Relaxed surfaces of Ta3O7Br (Cmcm)

Miller indices refer to the conventional cell with roughly a = 3.9 Å, b = 46.2 Å, c = 3.8 Å. A slab's termination, or an adsorbate's site, needn't be the most stable one. Unless it was free, the lattice is the bulk crystal's, which may come from another functional.

A (010) slab (2 Br, 14 O and 6 Ta atoms), relaxed in r2SCAN:
22
Lattice="3.7569 0 0 0 3.8515 0 0 0 35.0865" pbc="T T F"
Br 0.939 0 7.451
O 2.818 1.926 9.373
Ta 2.818 0 9.517
O 0.939 0 10.232
O 2.818 0 11.691
Ta 0.939 0 12.331
O 0.939 1.926 12.349
O 0.939 0 14.244
Ta 0.939 0 16.144
O 0.939 1.926 16.189
O 2.818 0 16.708
O 0.939 0 18.379
Ta 2.818 0 18.942
O 2.818 1.926 18.898
O 2.818 0 20.842
O 2.818 1.926 22.738
Ta 2.818 0 22.755
O 0.939 0 23.396
O 2.818 0 24.855
Ta 0.939 0 25.569
O 0.939 1.926 25.713
Br 2.818 0 27.636
